Relaxed structures: In0.5625Ga0.4375As/In0.125Al0.8125Ga0.0625As0.5Sb0.5 on In0.625Al0.375As(001)

Each layer is strained to the substrate's lattice, and an alloy is one quasirandom cell.

Bulk In0.125Al0.8125Ga0.0625As0.5Sb0.5, strained in its (001) plane (13 Al, 8 As, 1 Ga, 2 In and 8 Sb atoms), relaxed in r2SCAN+rVV10:
32
Lattice="8.3835 0 0 0 8.3835 0 0 0 11.956" pbc="T T T"
In 4.07 0.11 0.722
Al 4.175 4.076 0.85
Al 0.155 0.01 0.851
Al 0.02 4.158 0.951
As 6.256 4.044 2.221
Sb 6.345 0.101 2.293
As 2.134 4.156 2.305
As 2.057 0.025 2.398
Al 2.182 6.266 3.664
Al 2.098 2.116 3.757
In 6.183 6.157 3.762
Al 6.282 2.209 3.856
As 4.156 2.13 5.176
As 0.032 2.159 5.17
Sb 0.107 6.259 5.28
As 4.048 6.261 5.257
Ga 4.157 0.022 6.55
Al 0.008 0.159 6.619
Al 4.069 4.176 6.623
Al 0.125 4.061 6.732
As 2.126 4.136 8.15
Sb 6.267 4.16 8.132
Sb 2.116 0.046 8.193
Sb 6.247 0.048 8.156
Al 2.084 6.148 9.575
Al 2.204 2.23 9.694
Al 6.313 6.28 9.688
Al 6.179 2.124 9.802
Sb 0.048 2.121 11.235
As 4.148 2.242 11.176
Sb 4.163 6.165 11.185
Sb 0.047 6.246 11.272

A superlattice of the two layers (19 Al, 38 As, 12 Ga, 17 In and 10 Sb atoms), relaxed in r2SCAN:
96
Lattice="8.3835 0 0 0 8.3835 0 0 0 35.5138" pbc="T T T"
In 4.184 0.01 0.7
Ga 4.157 4.181 0.696
In 8.359 0.086 0.776
In 0 4.115 0.787
As 2.198 4.231 2.195
As 6.16 4.173 2.193
As 6.251 0.026 2.346
As 2.101 8.321 2.306
Ga 2.106 6.233 3.628
Ga 6.255 6.236 3.615
Ga 6.233 2.154 3.672
In 2.124 2.129 3.753
As 4.189 6.197 5.01
As 8.366 6.183 4.977
As 8.246 2.195 5.114
As 4.312 2.186 5.189
Ga 4.226 4.243 6.53
Ga 8.337 4.23 6.508
In 8.328 8.34 6.535
In 4.229 8.331 6.552
As 2.09 4.201 7.831
As 2.097 0.005 8.036
As 6.285 4.304 7.953
As 6.271 8.276 8.162
In 2.124 2.165 9.514
In 6.27 2.155 9.519
In 2.122 6.231 9.51
Ga 6.273 6.231 9.508
As 8.277 6.272 10.909
As 0.005 2.094 11.043
As 4.313 6.171 11.015
As 4.201 2.206 11.144
In 8.342 4.233 12.522
In 4.242 8.338 12.545
In 8.342 8.325 12.542
Ga 4.257 4.232 12.56
As 2.183 4.325 13.905
As 6.232 4.2 14.089
As 2.099 8.245 14.053
As 6.294 8.375 14.196
In 2.087 2.146 15.362
Ga 6.305 2.128 15.498
Ga 2.109 6.223 15.467
Ga 6.294 6.254 15.523
As 4.246 2.213 16.838
As 8.347 2.121 16.93
As 0.033 6.244 16.902
As 4.18 6.172 16.857
In 4.12 0.019 18.246
Al 0.104 8.376 18.24
Al 0.017 4.18 18.333
Al 4.192 4.166 18.315
As 6.282 4.085 19.666
As 2.116 4.177 19.722
As 2.014 0.019 19.805
Sb 6.383 0.075 19.8
Al 2.153 6.274 21.106
Al 2.092 2.121 21.174
Al 6.293 2.231 21.291
In 6.212 6.142 21.271
As 4.153 2.139 22.609
As 0.04 2.171 22.623
As 4.034 6.261 22.702
Sb 0.128 6.263 22.781
Ga 4.156 0.026 24
Al 0.014 0.177 24.088
Al 4.067 4.178 24.08
Al 0.133 4.056 24.208
Sb 6.246 0.053 25.621
As 2.132 4.134 25.625
Sb 6.268 4.161 25.605
Sb 2.122 0.049 25.661
Al 2.085 6.148 27.05
Al 2.201 2.229 27.169
Al 6.321 6.285 27.165
Al 6.181 2.124 27.28
As 4.144 2.248 28.646
Sb 0.053 2.112 28.726
Sb 4.164 6.162 28.662
Sb 0.054 6.254 28.766
In 4.059 0.115 30.144
Al 0.174 0.013 30.328
Al 4.174 4.069 30.288
Al 0.024 4.154 30.396
Sb 6.324 0.122 31.721
As 6.253 4.027 31.659
As 2.139 4.147 31.76
As 2.09 0.028 31.883
Al 2.216 6.245 33.14
In 6.137 6.164 33.158
Al 2.106 2.13 33.26
Al 6.272 2.205 33.323
As 0.009 2.123 34.616
Sb 0.069 6.275 34.631
As 4.172 2.202 34.692
As 4.077 6.182 34.75
